Relaxed point defects in Ba3ScBi3 (Cmce)

Each is one defect in a periodic cell, named by the atoms that it adds and removes. Nearby atoms may have rearranged, and its site needn't be the most stable one. Unless it was free, the lattice is the bulk crystal's, which may come from another functional.

Bi in place of one Sc atom (Ba24Bi25Sc7, charge +2), relaxed in r2SCAN+rVV10:
56
Lattice="10.8779 -3.7407 0 0 -14.9628 0 0 -7.4814 -14.4951" pbc="T T T"
Sc 1.89 -18.721 -14.489
Sc 9.087 -14.97 -14.488
Bi 0.03 -9.558 -12.999
Bi 0.082 -17.104 -12.883
Bi 3.502 -20.275 -12.728
Bi 7.451 -16.531 -12.715
Bi 3.525 -12.76 -12.743
Ba 7.036 -20.098 -12.579
Ba 3.957 -16.347 -12.621
Ba 7.04 -12.754 -12.586
Bi 7.323 -9.157 -12.628
Ba 3.761 -8.872 -12.551
Ba 10.875 -24.864 -12.246
Ba 0.041 -13.635 -12.222
Ba 10.868 -13.629 -9.488
Ba 10.828 -21.171 -9.364
Ba 3.826 -20.083 -9.158
Ba 7.018 -16.347 -9.169
Ba 3.812 -12.597 -9.189
Bi 3.446 -16.454 -9.088
Ba 6.997 -8.838 -9.057
Bi 7.364 -20.239 -9.032
Bi 7.358 -12.72 -9.045
Bi 3.479 -9.022 -9.022
Bi 10.845 -17.034 -8.744
Bi -0.001 -5.853 -8.748
Sc 9.014 -18.716 -7.254
Sc 1.814 -14.966 -7.257
Sc 9.033 -11.228 -7.243
Sc 1.857 -7.498 -7.236
Bi 10.857 -20.385 -5.761
Bi 10.868 -12.872 -5.733
Bi 7.354 -17.195 -5.466
Bi 3.503 -5.97 -5.473
Ba 7.003 -13.619 -5.437
Bi 3.451 -13.477 -5.427
Bi 7.383 -9.732 -5.431
Ba 3.81 -17.337 -5.341
Ba 3.841 -9.871 -5.323
Ba 7.031 -6.101 -5.326
Ba 10.832 -16.25 -5.136
Ba 0.015 -5.082 -4.988
Ba 10.865 -5.107 -2.272
Ba 0.033 -8.826 -2.243
Ba 7.009 -17.353 -1.905
Ba 3.864 -13.627 -1.886
Bi 7.37 -13.288 -1.87
Ba 7.061 -9.683 -1.916
Ba 3.847 -6.096 -1.937
Bi 3.525 -9.703 -1.755
Bi 7.408 -5.95 -1.757
Bi 3.498 -2.207 -1.782
Bi 0.079 -12.854 -1.622
Bi 0.023 -5.434 -1.483
Bi 9.003 -14.985 -0.006
Sc 1.866 -3.752 -0.009

Bi in place of one Sc atom (Ba24Bi25Sc7, charge -2), relaxed in r2SCAN+rVV10:
56
Lattice="10.8779 -3.7407 0 0 -14.9628 0 0 -7.4814 -14.4951" pbc="T T T"
Bi 8.658 -22.128 -14.04
Bi 0.005 -9.545 -13.028
Bi 0.286 -16.885 -12.913
Bi 3.367 -20.279 -12.692
Bi 7.41 -16.435 -12.734
Bi 3.459 -12.803 -12.739
Ba 3.876 -16.384 -12.577
Ba 6.983 -12.74 -12.597
Bi 7.052 -9.3 -12.576
Ba 10.638 -24.741 -12.532
Ba 6.828 -19.925 -12.472
Ba 3.678 -8.859 -12.544
Ba 10.858 -17.328 -12.233
Ba 0.027 -17.421 -9.507
Ba 0.007 -9.875 -9.518
Ba 3.838 -20.129 -9.182
Ba 7.061 -16.377 -9.156
Ba 3.876 -12.623 -9.202
Ba 7.012 -8.869 -9.141
Bi 7.403 -20.249 -8.986
Bi 3.549 -16.539 -9.007
Bi 7.416 -12.792 -9.031
Bi 3.489 -9.059 -8.97
Bi 0.02 -5.895 -8.86
Bi 0.049 -13.3 -8.745
Sc 1.897 -14.986 -7.264
Sc 9.053 -11.219 -7.269
Sc 9.083 -18.712 -7.247
Sc 1.846 -7.482 -7.242
Bi 0.051 -16.666 -5.781
Bi 0.006 -9.101 -5.702
Bi 7.445 -17.186 -5.465
Bi 3.559 -13.434 -5.537
Bi 7.41 -9.67 -5.494
Bi 3.521 -5.939 -5.495
Ba 7.06 -13.599 -5.387
Ba 3.918 -17.316 -5.29
Ba 3.86 -9.841 -5.298
Ba 7.06 -6.064 -5.307
Ba 0.068 -12.542 -5.055
Ba 0.03 -5.096 -4.97
Ba 0.058 -1.302 -2.271
Ba 10.763 -12.736 -2.125
Ba 3.801 -13.617 -1.94
Bi 7.245 -13.319 -1.92
Ba 7.027 -9.797 -1.925
Ba 3.876 -6.088 -1.921
Ba 7.304 -17.092 -1.793
Bi 3.519 -9.664 -1.768
Bi 7.429 -5.881 -1.793
Bi 3.58 -2.269 -1.763
Bi 0.233 -12.946 -1.706
Bi 0.008 -5.49 -1.495
Sc 9.068 -7.465 -0.062
Sc 1.826 -11.23 -0.031
Sc 1.85 -3.766 -0.044

Bi in place of one Sc atom (Ba24Bi25Sc7, charge +1, atomic moments summing to 0.6 μB), relaxed in r2SCAN+rVV10:
56
Lattice="10.8779 -3.7407 0 0 -14.9628 0 0 -7.4814 -14.4951" pbc="T T T"
Sc 9.073 -14.973 -14.486
Bi 0.025 -9.562 -12.997
Bi 0.128 -17.063 -12.902
Bi 3.508 -20.271 -12.725
Bi 7.446 -16.539 -12.713
Bi 3.512 -12.776 -12.735
Ba 7.038 -20.11 -12.586
Ba 3.944 -16.363 -12.602
Ba 7.034 -12.725 -12.577
Bi 7.289 -9.152 -12.628
Ba 3.759 -8.886 -12.556
Ba 10.858 -24.851 -12.27
Ba 0.032 -13.626 -12.219
Ba 10.864 -13.638 -9.487
Ba 10.841 -21.159 -9.388
Ba 3.83 -20.089 -9.164
Ba 7.016 -16.363 -9.162
Ba 3.825 -12.614 -9.177
Bi 3.456 -16.482 -9.065
Ba 6.998 -8.853 -9.075
Bi 7.368 -20.239 -9.035
Bi 7.367 -12.75 -9.032
Bi 3.477 -9.038 -9.014
Bi 10.876 -9.596 -8.759
Bi 10.849 -17.036 -8.736
Sc 1.827 -14.967 -7.257
Sc 9.007 -18.71 -7.249
Sc 9.026 -11.229 -7.246
Sc 1.853 -7.496 -7.239
Bi 10.858 -20.384 -5.764
Bi 10.867 -12.868 -5.727
Bi 7.364 -17.188 -5.455
Bi 7.382 -9.705 -5.455
Bi 3.497 -5.958 -5.477
Ba 6.999 -13.608 -5.423
Bi 3.456 -13.453 -5.45
Ba 3.825 -17.334 -5.346
Ba 3.84 -9.857 -5.323
Ba 7.023 -6.096 -5.324
Ba 10.842 -16.261 -5.101
Ba 0.012 -5.085 -5.001
Ba 10.872 -5.119 -2.271
Ba 0.016 -8.83 -2.221
Ba 7.019 -17.331 -1.9
Ba 3.856 -13.613 -1.913
Bi 7.336 -13.282 -1.879
Ba 7.051 -9.716 -1.923
Ba 3.853 -6.095 -1.936
Bi 3.518 -9.681 -1.768
Bi 7.41 -5.935 -1.752
Bi 3.498 -2.215 -1.783
Bi 0.113 -12.9 -1.587
Bi 0.02 -5.424 -1.492
Bi 9.015 -14.972 -0.006
Sc 1.904 -11.234 -0.002
Sc 1.865 -3.756 -0.004

Bi in place of one Sc atom (Ba24Bi25Sc7, charge -1, atomic moments summing to 0.5 μB), relaxed in r2SCAN+rVV10:
56
Lattice="10.8779 -3.7407 0 0 -14.9628 0 0 -7.4814 -14.4951" pbc="T T T"
Bi 8.856 -22.314 -14.312
Bi 0.003 -9.556 -13.003
Bi 0.239 -16.91 -12.929
Bi 3.439 -20.265 -12.704
Bi 7.409 -16.491 -12.735
Bi 3.472 -12.796 -12.736
Ba 6.974 -20.089 -12.585
Ba 3.888 -16.378 -12.574
Ba 6.998 -12.701 -12.591
Bi 7.142 -9.205 -12.588
Ba 3.72 -8.869 -12.553
Ba 10.742 -24.794 -12.376
Ba 10.871 -17.327 -12.227
Ba 0.029 -17.394 -9.492
Ba 0.007 -9.895 -9.489
Ba 3.856 -20.114 -9.183
Ba 7.053 -16.381 -9.167
Ba 3.865 -12.627 -9.188
Ba 7.012 -8.851 -9.119
Bi 7.406 -20.234 -9.023
Bi 3.533 -16.52 -9.008
Bi 7.405 -12.776 -9.027
Bi 3.487 -9.054 -8.987
Bi 0.018 -5.852 -8.797
Bi 0.034 -13.297 -8.73
Sc 1.884 -14.978 -7.251
Sc 9.045 -11.22 -7.259
Sc 9.063 -18.712 -7.247
Sc 1.855 -7.483 -7.241
Bi 0.032 -16.649 -5.765
Bi 0.007 -9.123 -5.723
Bi 7.423 -17.183 -5.465
Bi 3.529 -13.43 -5.505
Bi 7.408 -9.673 -5.482
Bi 3.52 -5.946 -5.487
Ba 7.038 -13.601 -5.393
Ba 3.886 -17.32 -5.318
Ba 3.862 -9.848 -5.307
Ba 7.057 -6.068 -5.32
Ba 0.042 -12.547 -5.023
Ba 0.023 -5.079 -4.997
Ba 0.026 -1.297 -2.262
Ba 10.803 -12.632 -2.169
Ba 3.788 -13.591 -1.929
Bi 7.24 -13.291 -1.909
Ba 7.013 -9.767 -1.923
Ba 3.858 -6.096 -1.919
Ba 7.133 -17.195 -1.845
Bi 3.491 -9.662 -1.781
Bi 7.406 -5.898 -1.776
Bi 3.529 -2.241 -1.773
Bi 0.118 -12.898 -1.587
Bi 0.002 -5.434 -1.505
Sc 1.856 -11.214 -0.006
Sc 9.052 -7.471 -0.032
Sc 1.849 -3.757 -0.024

Ba in place of one Bi atom (Ba25Bi23Sc8, charge +1, atomic moments summing to 1 μB), relaxed in r2SCAN+rVV10:
56
Lattice="10.8779 -3.7407 0 0 -14.9628 0 0 -7.4814 -14.4951" pbc="T T T"
Sc 9.068 -14.961 -14.382
Bi 10.874 -20.78 -12.979
Bi 3.484 -20.267 -12.906
Bi 0.074 -9.597 -12.899
Bi 7.372 -23.969 -12.774
Bi 7.412 -16.53 -12.667
Bi 3.526 -12.744 -12.741
Ba 7.005 -20.085 -12.566
Ba 3.876 -16.309 -12.642
Ba 3.839 -8.888 -12.562
Ba 10.851 -24.866 -12.355
Ba 7.041 -12.609 -12.418
Ba 0.043 -13.649 -12.235
Ba 10.732 -21.074 -9.507
Ba 3.476 -19.969 -9.527
Ba 10.766 -13.658 -9.414
Ba 7.115 -8.97 -9.293
Ba 3.813 -12.63 -9.175
Bi 3.391 -16.474 -9.103
Ba 6.932 -16.387 -9.143
Bi 7.17 -20.251 -8.949
Bi 7.309 -12.802 -8.902
Bi 10.721 -9.499 -8.882
Bi 3.51 -8.986 -8.94
Bi 10.746 -17.086 -8.739
Sc 1.589 -7.482 -7.412
Sc 1.791 -14.969 -7.297
Sc 8.946 -18.772 -7.212
Sc 8.976 -11.184 -7.196
Ba 5.063 -6.794 -6.612
Bi 0.079 -16.633 -5.704
Bi 10.826 -12.865 -5.639
Bi 3.467 -13.556 -5.482
Bi 7.248 -9.497 -5.497
Ba 3.814 -17.319 -5.351
Bi 7.325 -17.25 -5.425
Ba 7.04 -13.582 -5.277
Ba 3.576 -10.13 -5.257
Ba 0.096 -5.155 -5.122
Ba 10.798 -16.306 -5.033
Ba 7.743 -6.011 -4.656
Ba 10.833 -12.455 -2.188
Ba 0.075 -1.248 -2.111
Ba 3.892 -6.013 -1.984
Ba 6.989 -17.231 -1.865
Ba 3.837 -13.569 -1.949
Ba 6.995 -9.782 -1.893
Bi 3.47 -9.584 -1.788
Bi 3.485 -2.193 -1.781
Bi 7.348 -13.353 -1.741
Bi 10.841 -16.534 -1.558
Bi 10.842 -9.002 -1.606
Bi 7.361 -5.789 -1.385
Sc 1.815 -11.163 -0.061
Sc 9.012 -14.908 -0.012
Sc 1.861 -3.747 -0.001

Ba in place of one Bi atom (Ba25Bi23Sc8, charge +3), relaxed in r2SCAN+rVV10:
56
Lattice="10.8779 -3.7407 0 0 -14.9628 0 0 -7.4814 -14.4951" pbc="T T T"
Bi 10.871 -20.771 -13.061
Bi 0.064 -9.597 -13.12
Bi 7.209 -16.322 -12.958
Bi 7.389 -23.965 -12.804
Bi 3.499 -20.224 -12.837
Ba 7.023 -20.036 -12.742
Ba 3.867 -8.901 -12.548
Bi 3.404 -12.633 -12.367
Ba 7.255 -12.489 -12.376
Ba 0.057 -21.103 -12.326
Ba 10.745 -17.317 -12.254
Ba 3.582 -16.471 -12.305
Ba 10.825 -21.085 -9.538
Ba 0.16 -9.799 -9.532
Ba 3.819 -20.053 -9.307
Ba 6.987 -16.321 -9.288
Ba 7.083 -8.801 -9.28
Bi 7.359 -20.135 -9.215
Bi 7.477 -12.819 -8.995
Ba 3.942 -12.525 -8.978
Bi 3.444 -16.462 -8.944
Bi 3.571 -8.804 -8.89
Bi 10.837 -16.899 -8.78
Bi 10.87 -9.498 -8.771
Sc 8.978 -18.617 -7.374
Sc 1.734 -14.873 -7.298
Sc 9.027 -11.198 -7.282
Sc 1.861 -7.265 -7.195
Bi 10.766 -20.28 -5.841
Bi 7.166 -9.708 -5.666
Bi 0.095 -8.947 -5.686
Ba 6.905 -6.06 -5.667
Bi 7.267 -17.176 -5.593
Ba 3.794 -17.18 -5.46
Ba 6.971 -13.594 -5.383
Bi 3.388 -13.508 -5.386
Ba 3.675 -10.029 -5.391
Ba 10.442 -8.64 -5.106
Ba 10.736 -16.209 -5.03
Ba 3.108 -5.984 -3.385
Ba 0.208 -1.322 -2.359
Bi 7.626 -6.027 -2.252
Ba 10.784 -12.565 -2.215
Ba 7.02 -9.963 -2.137
Ba 7.14 -17.425 -2.036
Ba 3.853 -13.756 -1.889
Bi 7.362 -13.512 -1.859
Bi 3.439 -9.482 -1.895
Bi 3.619 -2.551 -1.895
Bi 0.018 -5.429 -1.613
Bi 0.058 -12.892 -1.546
Ba 4.975 -6.797 -0.383
Sc 9.063 -7.427 -0.192
Sc 9.047 -14.993 -0.065
Sc 1.875 -11.16 -0.123
Sc 1.932 -3.909 -0.025

Ba in place of one Bi atom (Ba25Bi23Sc8, charge +5), loosely relaxed in r2SCAN+rVV10:
56
Lattice="10.8779 -3.7407 0 0 -14.9628 0 0 -7.4814 -14.4951" pbc="T T T"
Sc 1.951 -11.455 -14.477
Bi 0.011 -17.106 -13.057
Bi 0.146 -9.571 -13.143
Bi 3.569 -20.243 -12.977
Bi 7.19 -16.245 -12.963
Bi 7.411 -24.066 -12.82
Ba 7.079 -20.018 -12.767
Ba 3.924 -8.956 -12.528
Ba 0.11 -21.086 -12.381
Ba 3.609 -16.335 -12.43
Bi 3.461 -12.634 -12.317
Ba 10.735 -17.349 -12.195
Ba 7.309 -12.555 -12.213
Ba 10.815 -21.023 -9.554
Ba 3.812 -19.96 -9.561
Ba 0.143 -9.782 -9.57
Ba 6.964 -16.309 -9.304
Ba 7.133 -8.74 -9.311
Bi 7.342 -20.092 -9.243
Bi 3.423 -16.432 -9.001
Bi 7.549 -12.822 -8.86
Ba 3.974 -12.549 -8.912
Bi 10.832 -9.408 -8.76
Bi 3.635 -8.723 -8.809
Bi 10.869 -16.822 -8.741
Sc 9 -18.582 -7.419
Sc 1.724 -14.867 -7.309
Sc 1.738 -7.295 -7.346
Sc 9.027 -11.112 -7.184
Bi 10.756 -20.298 -5.893
Bi 7.012 -9.712 -5.673
Ba 6.906 -5.983 -5.732
Bi 7.293 -17.155 -5.613
Ba 3.849 -17.095 -5.516
Bi 0.174 -8.752 -5.516
Bi 3.354 -13.571 -5.304
Ba 6.928 -13.589 -5.323
Ba 3.595 -10.129 -5.285
Ba 10.709 -16.159 -5.046
Ba 10.078 -8.484 -4.798
Ba 2.68 -6.207 -3.462
Bi 7.887 -6.21 -2.452
Ba 0.366 -16.309 -2.402
Ba 7.275 -17.561 -2.085
Ba 10.648 -12.619 -2.087
Ba 6.886 -9.993 -2.037
Bi 3.709 -2.944 -2.025
Ba 3.868 -14.05 -1.827
Bi 7.31 -13.58 -1.829
Bi 3.403 -9.229 -1.829
Bi 0.097 -12.907 -1.583
Bi 10.859 -9.266 -1.462
Ba 5.093 -6.388 -0.587
Sc 1.92 -11.154 -0.196
Sc 9.095 -7.414 -0.161
Sc 9.04 -15.06 -0.06

Ba in place of one Bi atom (Ba25Bi23Sc8, charge -1), relaxed in r2SCAN+rVV10:
56
Lattice="10.8779 -3.7407 0 0 -14.9628 0 0 -7.4814 -14.4951" pbc="T T T"
Sc 1.844 -11.23 -14.476
Sc 9.075 -14.961 -14.382
Bi 10.863 -20.772 -12.941
Bi 3.49 -20.281 -12.882
Bi 0.054 -9.6 -12.857
Bi 7.358 -23.989 -12.774
Bi 7.399 -16.542 -12.669
Bi 3.538 -12.754 -12.726
Ba 3.868 -16.32 -12.627
Ba 7.023 -20.092 -12.521
Ba 3.824 -8.899 -12.535
Ba 7.058 -12.616 -12.41
Ba 10.852 -24.862 -12.349
Ba 0.046 -13.598 -12.226
Ba 3.508 -19.982 -9.482
Ba 10.733 -21.031 -9.433
Ba 10.791 -13.624 -9.373
Ba 7.113 -8.945 -9.306
Ba 3.795 -12.63 -9.168
Bi 3.405 -16.473 -9.081
Ba 6.987 -16.382 -9.127
Bi 7.17 -20.248 -8.939
Bi 7.303 -12.79 -8.877
Bi 10.715 -9.492 -8.859
Bi 3.512 -8.97 -8.918
Bi 10.738 -17.037 -8.762
Sc 1.592 -7.471 -7.398
Sc 1.757 -14.938 -7.29
Sc 8.976 -18.743 -7.201
Sc 8.965 -11.169 -7.185
Ba 5.065 -6.814 -6.576
Bi 0.086 -16.617 -5.664
Bi 10.827 -12.81 -5.615
Bi 3.463 -13.525 -5.464
Bi 7.257 -9.475 -5.471
Bi 7.326 -17.161 -5.44
Ba 3.794 -17.312 -5.336
Ba 7.027 -13.549 -5.252
Ba 3.597 -10.093 -5.252
Ba 0.082 -5.135 -5.126
Ba 10.792 -16.299 -5.041
Ba 7.707 -5.891 -4.682
Ba 10.827 -12.466 -2.153
Ba 0.063 -1.302 -2.087
Ba 3.856 -5.991 -1.981
Ba 6.987 -17.225 -1.884
Ba 3.816 -13.565 -1.923
Ba 7.001 -9.737 -1.916
Bi 3.461 -9.582 -1.766
Bi 3.479 -2.179 -1.755
Bi 7.335 -13.324 -1.712
Bi 10.84 -9.03 -1.598
Bi 10.835 -16.562 -1.545
Bi 7.339 -5.784 -1.384
Sc 9.013 -14.912 0.001
Sc 1.801 -11.174 -0.037

Ba in place of one Bi atom (Ba25Bi23Sc8, charge +2, atomic moments summing to 0.5 μB), relaxed in r2SCAN+rVV10:
56
Lattice="10.8779 -3.7407 0 0 -14.9628 0 0 -7.4814 -14.4951" pbc="T T T"
Bi 10.874 -20.785 -13.057
Bi 0.074 -9.576 -13.114
Bi 7.181 -16.332 -12.959
Bi 7.381 -23.978 -12.813
Bi 3.505 -20.225 -12.84
Ba 7.018 -20.035 -12.739
Ba 3.833 -8.946 -12.588
Ba 7.283 -12.526 -12.409
Ba 0.049 -21.105 -12.331
Ba 10.748 -17.317 -12.282
Ba 3.597 -16.443 -12.329
Bi 3.413 -12.644 -12.329
Ba 0.156 -9.801 -9.553
Ba 10.826 -21.064 -9.547
Ba 3.822 -20.024 -9.351
Ba 6.997 -16.315 -9.305
Ba 7.082 -8.799 -9.3
Bi 7.342 -20.14 -9.192
Bi 7.488 -12.811 -9.002
Ba 3.953 -12.518 -8.972
Bi 3.445 -16.464 -8.946
Bi 3.579 -8.794 -8.899
Bi 10.822 -16.908 -8.779
Bi 0.021 -5.753 -8.768
Sc 8.968 -18.624 -7.357
Sc 1.731 -14.873 -7.299
Sc 9.044 -11.188 -7.291
Sc 1.889 -7.262 -7.16
Bi 10.764 -20.273 -5.831
Bi 7.177 -9.703 -5.668
Bi 0.086 -8.955 -5.69
Bi 7.256 -17.169 -5.596
Ba 6.863 -6.074 -5.642
Ba 3.777 -17.183 -5.449
Ba 6.969 -13.584 -5.377
Bi 3.392 -13.513 -5.391
Ba 3.701 -10.016 -5.374
Ba 10.436 -8.622 -5.086
Ba 10.745 -16.214 -5.032
Ba 3.042 -5.972 -3.311
Ba 0.207 -1.335 -2.34
Ba 10.802 -12.553 -2.208
Bi 7.625 -6.01 -2.237
Ba 7.057 -9.925 -2.112
Ba 7.131 -17.423 -2.035
Ba 3.857 -13.781 -1.885
Bi 7.368 -13.501 -1.858
Bi 3.474 -9.51 -1.881
Bi 3.628 -2.54 -1.899
Bi 10.86 -9.195 -1.658
Bi 0.059 -12.895 -1.55
Ba 4.938 -6.737 -0.401
Sc 9.097 -7.45 -0.192
Sc 9.044 -14.998 -0.063
Sc 1.883 -11.168 -0.125
Sc 1.917 -3.958 -0.037

Ba in place of one Bi atom (Ba25Bi23Sc8, charge +4, atomic moments summing to 0.3 μB), loosely relaxed in r2SCAN+rVV10:
56
Lattice="10.8779 -3.7407 0 0 -14.9628 0 0 -7.4814 -14.4951" pbc="T T T"
Sc 1.941 -11.441 -14.478
Bi 0.009 -17.107 -13.052
Bi 0.122 -9.58 -13.127
Bi 3.56 -20.246 -12.952
Bi 7.194 -16.252 -12.976
Bi 7.405 -24.067 -12.822
Ba 7.07 -20.025 -12.766
Ba 3.908 -8.96 -12.502
Ba 0.104 -21.083 -12.356
Ba 3.611 -16.351 -12.432
Bi 3.453 -12.64 -12.326
Ba 10.738 -17.342 -12.211
Ba 7.309 -12.566 -12.227
Ba 10.822 -21.044 -9.535
Ba 3.816 -19.985 -9.493
Ba 0.162 -9.751 -9.52
Ba 6.969 -16.309 -9.301
Ba 7.12 -8.769 -9.297
Bi 7.355 -20.094 -9.247
Bi 3.425 -16.426 -9.007
Bi 7.529 -12.82 -8.871
Ba 3.965 -12.523 -8.927
Bi 3.612 -8.744 -8.827
Bi 10.858 -16.827 -8.749
Bi 10.836 -9.431 -8.749
Sc 8.994 -18.585 -7.4
Sc 1.727 -14.861 -7.306
Sc 1.837 -7.206 -7.259
Sc 9.035 -11.125 -7.193
Bi 10.756 -20.274 -5.877
Ba 6.829 -6.009 -5.751
Bi 7.035 -9.713 -5.664
Bi 7.271 -17.154 -5.617
Bi 0.172 -8.772 -5.554
Ba 3.814 -17.169 -5.526
Bi 3.355 -13.569 -5.308
Ba 6.927 -13.581 -5.333
Ba 3.604 -10.113 -5.307
Ba 10.717 -16.15 -5.052
Ba 10.13 -8.503 -4.861
Ba 2.754 -6.156 -3.503
Bi 7.854 -6.192 -2.459
Ba 0.347 -16.31 -2.392
Ba 7.258 -17.549 -2.085
Ba 10.676 -12.611 -2.119
Ba 6.905 -9.989 -2.056
Bi 3.702 -2.883 -1.992
Ba 3.872 -14.029 -1.832
Bi 7.321 -13.573 -1.831
Bi 3.409 -9.26 -1.833
Bi 0.089 -12.909 -1.582
Bi 10.875 -9.26 -1.484
Ba 5.069 -6.423 -0.575
Sc 1.918 -11.165 -0.192
Sc 9.09 -7.415 -0.189
Sc 9.042 -15.059 -0.057

Sc in place of one Bi atom (Ba24Bi23Sc9, charge +2, atomic moments summing to 1.1 μB), relaxed in r2SCAN+rVV10:
56
Lattice="10.8779 -3.7407 0 0 -14.9628 0 0 -7.4814 -14.4951" pbc="T T T"
Sc 1.817 -11.247 -14.478
Sc 1.858 -18.766 -14.448
Sc 9.065 -15.037 -14.441
Bi 10.812 -20.828 -13.091
Bi 10.862 -13.235 -13.064
Bi 7.308 -24.038 -12.878
Ba 7.047 -20.195 -12.65
Bi 7.454 -16.623 -12.685
Bi 3.502 -12.739 -12.709
Ba 7.025 -12.645 -12.657
Ba 3.72 -8.764 -12.678
Ba 3.97 -16.346 -12.619
Bi 3.417 -20.126 -12.464
Ba 0.049 -13.756 -12.179
Ba 10.766 -9.921 -11.935
Ba 0.601 -17.608 -9.78
Ba 10.865 -13.748 -9.53
Ba 6.637 -9.193 -9.468
Ba 7.241 -16.254 -9.183
Ba 3.848 -12.603 -9.204
Bi 7.43 -12.685 -9.111
Bi 3.232 -8.76 -9.139
Bi 7.834 -20.795 -9.049
Ba 4.347 -20.088 -9.029
Bi 3.766 -16.44 -8.978
Bi 0.086 -13.41 -8.695
Sc 9.206 -10.97 -7.518
Sc 1.541 -7.117 -7.458
Sc 9.273 -7.85 -7.372
Sc 9.172 -18.915 -7.297
Sc 1.952 -15.043 -7.231
Bi 0.124 -17.012 -5.93
Bi 10.866 -12.738 -5.843
Bi 7.473 -9.436 -5.655
Bi 7.491 -17.289 -5.6
Bi 3.428 -5.909 -5.56
Ba 7.099 -13.486 -5.468
Bi 3.494 -13.357 -5.516
Ba 3.74 -9.637 -5.457
Ba 3.924 -17.326 -5.326
Ba 6.882 -5.937 -5.151
Ba 0.012 -12.422 -5.036
Ba 0.129 -5.293 -4.522
Ba 0.02 -8.977 -2.27
Ba 10.841 -5.084 -2.338
Ba 6.987 -17.357 -1.995
Ba 3.828 -13.569 -2.002
Ba 7.026 -9.881 -1.954
Bi 7.388 -13.503 -1.884
Ba 3.841 -6.148 -1.88
Bi 3.5 -9.762 -1.802
Bi 3.426 -2.27 -1.839
Bi 7.403 -6.044 -1.739
Bi 0.062 -12.973 -1.494
Bi 0.006 -5.67 -1.206
Sc 9.036 -15.067 -0.092

Sc in place of one Bi atom (Ba24Bi23Sc9, charge +4), relaxed in r2SCAN+rVV10:
56
Lattice="10.8779 -3.7407 0 0 -14.9628 0 0 -7.4814 -14.4951" pbc="T T T"
Sc 1.826 -18.673 -14.474
Sc 1.837 -11.233 -14.478
Sc 9.062 -14.987 -14.397
Bi 7.373 -24.059 -12.912
Bi 10.839 -20.845 -12.894
Bi 0.042 -9.603 -12.901
Bi 3.507 -20.288 -12.819
Bi 7.393 -16.553 -12.681
Bi 3.503 -12.735 -12.685
Ba 3.85 -16.316 -12.577
Ba 3.867 -8.896 -12.639
Ba 7.017 -20.118 -12.541
Ba 7.034 -12.675 -12.507
Ba 0.008 -21.14 -12.35
Ba 0.037 -13.667 -12.243
Ba 7.321 -9.14 -9.586
Ba 10.744 -21.075 -9.428
Ba 3.594 -19.856 -9.436
Ba -0.001 -9.884 -9.429
Ba 6.949 -16.292 -9.176
Ba 3.849 -12.648 -9.146
Bi 3.366 -16.389 -9.034
Bi 7.424 -12.744 -8.91
Bi 3.61 -8.965 -8.938
Bi 10.67 -17.044 -8.752
Bi 7.064 -20.503 -8.722
Bi 0.065 -5.822 -8.706
Sc 1.702 -14.896 -7.258
Sc 8.881 -18.705 -7.226
Sc 8.987 -11.129 -7.166
Sc 5.386 -7.471 -7.234
Sc 1.923 -7.414 -7.194
Bi 10.792 -20.282 -5.68
Bi 7.143 -9.339 -5.667
Bi 0.035 -8.932 -5.626
Bi 7.271 -17.099 -5.503
Bi 3.397 -13.477 -5.464
Ba 3.772 -17.203 -5.381
Ba 6.944 -13.539 -5.279
Ba 3.598 -10.059 -5.104
Ba 10.729 -16.219 -4.99
Ba 10.748 -8.712 -4.979
Ba 7.28 -5.746 -4.849
Ba 10.849 -12.491 -2.089
Ba 0.029 -1.262 -2.122
Ba 6.998 -17.232 -1.934
Ba 3.817 -13.604 -1.905
Ba 6.994 -9.791 -1.892
Bi 7.367 -13.353 -1.774
Ba 3.878 -6.069 -1.798
Bi 3.472 -2.279 -1.841
Bi 3.486 -9.608 -1.69
Bi 0.015 -12.811 -1.538
Bi 10.86 -9.082 -1.537
Bi 7.385 -5.864 -1.528
Sc 9.031 -14.926 -0.042

Sc in place of one Bi atom (Ba24Bi23Sc9, charge +3, atomic moments summing to 0.6 μB), loosely relaxed in r2SCAN+rVV10:
56
Lattice="10.8779 -3.7407 0 0 -14.9628 0 0 -7.4814 -14.4951" pbc="T T T"
Sc 1.865 -18.757 -14.454
Sc 1.815 -11.25 -14.473
Sc 9.064 -15.039 -14.435
Bi 10.808 -20.829 -13.105
Bi 10.859 -13.227 -13.073
Bi 7.301 -24.026 -12.869
Ba 7.047 -20.198 -12.655
Bi 7.456 -16.618 -12.675
Bi 3.5 -12.723 -12.692
Ba 7.027 -12.64 -12.669
Ba 3.72 -8.751 -12.712
Ba 3.973 -16.338 -12.629
Bi 3.415 -20.107 -12.453
Ba 0.055 -13.769 -12.185
Ba 10.762 -9.907 -12.021
Ba 0.612 -17.6 -9.808
Ba 10.863 -13.825 -9.586
Ba 6.616 -9.182 -9.461
Ba 7.25 -16.252 -9.188
Ba 3.844 -12.619 -9.204
Bi 3.169 -8.693 -9.15
Bi 7.853 -20.82 -9.053
Bi 7.478 -12.677 -9.104
Ba 4.392 -20.065 -9.042
Bi 3.773 -16.437 -8.979
Bi 0.088 -13.434 -8.703
Sc 9.135 -10.99 -7.447
Sc 9.283 -7.825 -7.366
Sc 1.587 -7.088 -7.365
Sc 9.168 -18.923 -7.308
Sc 1.956 -15.05 -7.235
Bi 0.121 -17.022 -5.941
Bi 10.85 -12.743 -5.885
Bi 7.463 -9.412 -5.658
Bi 7.488 -17.296 -5.615
Bi 3.486 -13.353 -5.522
Bi 3.453 -5.892 -5.537
Ba 7.063 -13.557 -5.446
Ba 3.751 -9.658 -5.446
Ba 3.922 -17.306 -5.319
Ba 6.905 -5.917 -5.138
Ba 0.008 -12.446 -5.029
Ba 0.142 -5.259 -4.484
Ba 0.015 -8.978 -2.28
Ba 10.839 -5.081 -2.326
Ba 6.984 -17.368 -1.98
Ba 3.824 -13.579 -2.001
Bi 7.387 -13.504 -1.895
Ba 7.027 -9.891 -1.94
Ba 3.843 -6.152 -1.851
Bi 3.502 -9.761 -1.817
Bi 3.42 -2.283 -1.847
Bi 7.403 -6.055 -1.737
Bi 0.066 -12.969 -1.492
Bi 0.006 -5.682 -1.193
Sc 9.029 -15.066 -0.102
